Relaxed structures from a DFT study of SnCl4 adsorbed on Ir(111), with a quarter layer of O in fcc hollows (2×2)

They can include metastable forms and reference structures, such as a clean host or a free molecule. Learned potentials proposed many of the starting structures, and made any amorphous part.

A slab (Cl4Ir64O4Sn), relaxed in rev-vdW-DF2 with the first 32 atoms held:
73
Lattice="10.9141 0 0 -5.4571 9.4519 0 0 0 29.1885" pbc="T T F"
Ir 0 1.575 5.033
Ir 2.729 1.575 5.033
Ir 5.457 1.575 5.033
Ir 8.186 1.575 5.033
Ir -1.364 3.938 5.033
Ir 1.364 3.938 5.033
Ir 4.092 3.938 5.033
Ir 6.821 3.938 5.033
Ir -2.729 6.302 5.033
Ir 0 6.302 5.033
Ir 2.729 6.302 5.033
Ir 5.457 6.302 5.033
Ir -4.092 8.664 5.033
Ir -1.364 8.664 5.033
Ir 1.364 8.664 5.033
Ir 4.092 8.664 5.033
Ir 1.364 0.788 7.26
Ir 4.092 0.788 7.26
Ir 6.821 0.788 7.26
Ir 9.55 0.788 7.26
Ir 0 3.15 7.26
Ir 2.729 3.15 7.26
Ir 5.457 3.15 7.26
Ir 8.186 3.15 7.26
Ir -1.364 5.514 7.26
Ir 1.364 5.514 7.26
Ir 4.092 5.514 7.26
Ir 6.821 5.514 7.26
Ir -2.729 7.877 7.26
Ir 0 7.877 7.26
Ir 2.729 7.877 7.26
Ir 5.457 7.877 7.26
Ir 4.096 2.364 9.433
Ir 2.728 4.726 9.431
Ir 5.457 4.723 9.433
Ir -4.09 7.09 9.437
Ir -5.454 9.45 9.433
Ir -2.729 9.449 9.437
Ir 8.184 0.001 9.478
Ir 1.362 2.365 9.454
Ir 6.828 2.359 9.475
Ir 9.548 2.364 9.479
Ir -2.715 4.715 9.456
Ir -0.012 4.72 9.462
Ir -1.361 7.087 9.456
Ir 1.363 7.103 9.462
Ir 4.091 7.09 9.454
Ir 0.016 9.446 9.456
Ir 4.074 3.95 11.628
Ir -4.095 8.665 11.626
Ir 0.101 1.612 11.688
Ir 2.679 1.61 11.704
Ir 5.444 1.631 11.677
Ir -1.375 3.939 11.717
Ir 1.369 3.88 11.697
Ir 6.767 3.922 11.677
Ir -2.689 6.349 11.697
Ir -0.066 6.339 11.685
Ir 2.782 6.326 11.697
Ir 5.402 6.327 11.704
Ir -1.386 8.606 11.697
Ir 4.112 8.559 11.688
Ir 1.358 8.673 11.716
Ir 8.084 1.634 11.758
O 9.64 0.735 12.865
O 4.066 0.78 12.932
O 1.36 5.516 12.91
O 6.815 5.541 12.932
Cl -1.476 3.959 14.1
Cl 1.29 8.751 14.1
Sn 7.609 1.908 14.339
Cl 5.728 2.994 15.257
Cl 8.841 1.197 16.201

A slab (Cl4Ir64O4Sn), relaxed in vdW-DF2 with the first 32 atoms held:
73
Lattice="11.2731 0 0 -5.6365 9.7628 0 0 0 30.1484" pbc="T T F"
Ir 0 1.627 5.198
Ir 2.818 1.627 5.198
Ir 5.637 1.627 5.198
Ir 8.455 1.627 5.198
Ir -1.409 4.068 5.198
Ir 1.409 4.068 5.198
Ir 4.227 4.068 5.198
Ir 7.045 4.068 5.198
Ir -2.818 6.509 5.198
Ir 0 6.509 5.198
Ir 2.818 6.509 5.198
Ir 5.637 6.509 5.198
Ir -4.227 8.949 5.198
Ir -1.409 8.949 5.198
Ir 1.409 8.949 5.198
Ir 4.227 8.949 5.198
Ir 1.409 0.814 7.499
Ir 4.227 0.814 7.499
Ir 7.045 0.814 7.499
Ir 9.864 0.814 7.499
Ir 0 3.254 7.499
Ir 2.818 3.254 7.499
Ir 5.637 3.254 7.499
Ir 8.455 3.254 7.499
Ir -1.409 5.695 7.499
Ir 1.409 5.695 7.499
Ir 4.227 5.695 7.499
Ir 7.045 5.695 7.499
Ir -2.818 8.136 7.499
Ir 0 8.136 7.499
Ir 2.818 8.136 7.499
Ir 5.637 8.136 7.499
Ir 0.001 0 9.73
Ir 4.232 2.44 9.729
Ir 2.818 4.881 9.728
Ir 5.64 4.878 9.729
Ir -4.224 7.323 9.735
Ir -2.818 9.76 9.735
Ir 8.448 0.007 9.793
Ir 1.405 2.445 9.757
Ir 7.046 2.441 9.774
Ir 9.854 2.443 9.794
Ir -2.798 4.866 9.759
Ir -0.013 4.878 9.769
Ir -1.408 7.322 9.757
Ir 1.406 7.335 9.769
Ir 4.222 7.324 9.756
Ir 0.023 9.753 9.759
Ir 4.205 4.081 11.999
Ir -4.23 8.951 11.993
Ir 0.15 1.685 12.075
Ir 2.742 1.682 12.109
Ir 5.646 1.712 12.068
Ir 1.428 3.955 12.093
Ir 6.977 4.017 12.068
Ir -1.414 4.066 12.101
Ir 2.925 6.549 12.093
Ir 5.551 6.547 12.108
Ir -2.753 6.579 12.1
Ir -0.126 6.581 12.084
Ir 4.253 8.791 12.075
Ir -1.437 8.858 12.1
Ir 1.408 8.955 12.101
Ir 8.29 1.722 12.191
O 9.948 0.765 13.139
O 1.396 5.702 13.194
O 4.208 0.809 13.268
O 7.04 5.715 13.268
Cl -1.454 4.104 14.566
Cl 1.357 8.971 14.566
Sn 7.98 1.903 14.917
Cl 6.071 3.006 15.907
Cl 9.327 1.125 16.74

A slab (Cl4Ir64O4Sn), relaxed in rev-vdW-DF2 with the first 32 atoms held:
73
Lattice="10.9141 0 0 -5.4571 9.4519 0 0 0 29.1885" pbc="T T F"
Ir 0 1.575 5.033
Ir 2.729 1.575 5.033
Ir 5.457 1.575 5.033
Ir 8.186 1.575 5.033
Ir -1.364 3.938 5.033
Ir 1.364 3.938 5.033
Ir 4.092 3.938 5.033
Ir 6.821 3.938 5.033
Ir -2.729 6.302 5.033
Ir 0 6.302 5.033
Ir 2.729 6.302 5.033
Ir 5.457 6.302 5.033
Ir -4.092 8.664 5.033
Ir -1.364 8.664 5.033
Ir 1.364 8.664 5.033
Ir 4.092 8.664 5.033
Ir 1.364 0.788 7.26
Ir 4.092 0.788 7.26
Ir 6.821 0.788 7.26
Ir 9.55 0.788 7.26
Ir 0 3.15 7.26
Ir 2.729 3.15 7.26
Ir 5.457 3.15 7.26
Ir 8.186 3.15 7.26
Ir -1.364 5.514 7.26
Ir 1.364 5.514 7.26
Ir 4.092 5.514 7.26
Ir 6.821 5.514 7.26
Ir -2.729 7.877 7.26
Ir 0 7.877 7.26
Ir 2.729 7.877 7.26
Ir 5.457 7.877 7.26
Ir 4.094 2.365 9.433
Ir 2.733 4.723 9.43
Ir 5.456 4.724 9.433
Ir -1.363 2.373 9.464
Ir 1.362 2.36 9.454
Ir 6.827 2.36 9.454
Ir -2.716 4.721 9.454
Ir -0.01 4.721 9.458
Ir -4.09 7.098 9.46
Ir -1.363 7.088 9.478
Ir 1.364 7.1 9.458
Ir 4.094 7.092 9.453
Ir -5.446 9.445 9.458
Ir -2.735 9.445 9.46
Ir 0.01 9.444 9.455
Ir 2.721 9.445 9.463
Ir 4.096 3.937 11.621
Ir 0.061 1.609 11.692
Ir 2.675 1.628 11.695
Ir 5.509 1.626 11.697
Ir 8.124 1.611 11.684
Ir -1.363 3.934 11.726
Ir 1.383 3.874 11.694
Ir 6.803 3.868 11.697
Ir -2.711 6.309 11.678
Ir -0.01 6.307 11.674
Ir 2.793 6.317 11.693
Ir 5.385 6.321 11.695
Ir -1.362 8.646 11.678
Ir 4.094 8.594 11.692
Ir -4.088 8.661 11.721
Ir 1.368 8.665 11.726
O 9.549 0.788 12.9
O 4.092 0.863 12.923
O 1.425 5.479 12.932
O 6.756 5.477 12.923
Sn -1.371 7.093 13.982
Cl -1.377 4.121 14.087
Cl -3.942 8.577 14.086
Cl 1.2 8.583 14.087
Cl -1.36 7.087 16.326

A slab (Cl4Ir64O4Sn), relaxed in vdW-DF2 with the first 32 atoms held:
73
Lattice="11.2731 0 0 -5.6365 9.7628 0 0 0 30.1484" pbc="T T F"
Ir 0 1.627 5.198
Ir 2.818 1.627 5.198
Ir 5.637 1.627 5.198
Ir 8.455 1.627 5.198
Ir -1.409 4.068 5.198
Ir 1.409 4.068 5.198
Ir 4.227 4.068 5.198
Ir 7.045 4.068 5.198
Ir -2.818 6.509 5.198
Ir 0 6.509 5.198
Ir 2.818 6.509 5.198
Ir 5.637 6.509 5.198
Ir -4.227 8.949 5.198
Ir -1.409 8.949 5.198
Ir 1.409 8.949 5.198
Ir 4.227 8.949 5.198
Ir 1.409 0.814 7.499
Ir 4.227 0.814 7.499
Ir 7.045 0.814 7.499
Ir 9.864 0.814 7.499
Ir 0 3.254 7.499
Ir 2.818 3.254 7.499
Ir 5.637 3.254 7.499
Ir 8.455 3.254 7.499
Ir -1.409 5.695 7.499
Ir 1.409 5.695 7.499
Ir 4.227 5.695 7.499
Ir 7.045 5.695 7.499
Ir -2.818 8.136 7.499
Ir 0 8.136 7.499
Ir 2.818 8.136 7.499
Ir 5.637 8.136 7.499
Ir 1.407 2.44 9.74
Ir -0.007 4.879 9.742
Ir 2.828 4.876 9.736
Ir -1.412 7.324 9.738
Ir 1.408 7.329 9.742
Ir 4.227 7.324 9.74
Ir 7.043 2.442 9.767
Ir -1.414 2.452 9.77
Ir 4.232 2.452 9.769
Ir -2.807 4.87 9.762
Ir 5.629 4.872 9.769
Ir -4.228 7.336 9.76
Ir -5.621 9.754 9.753
Ir -2.831 9.756 9.76
Ir 0.016 9.758 9.762
Ir 2.806 9.761 9.77
Ir 1.413 3.924 12.013
Ir -0.127 6.582 12.008
Ir 2.945 6.577 12.013
Ir 0.085 1.673 12.084
Ir 2.732 1.675 12.075
Ir 5.732 1.681 12.111
Ir 8.355 1.685 12.105
Ir 7.047 3.959 12.111
Ir -1.371 4.083 12.114
Ir 4.201 4.083 12.116
Ir -2.735 6.556 12.081
Ir 5.552 6.56 12.075
Ir -4.223 8.947 12.108
Ir -1.408 8.854 12.081
Ir 1.415 8.909 12.114
Ir 4.231 8.853 12.084
O 4.217 0.809 13.223
O 9.869 0.81 13.222
O 1.407 5.696 13.214
O 7.044 5.706 13.223
Cl -4.24 8.956 14.492
Cl -1.056 4.283 14.652
Cl 3.872 4.274 14.65
Cl 1.4 8.536 14.652
Sn 1.411 5.694 15.372
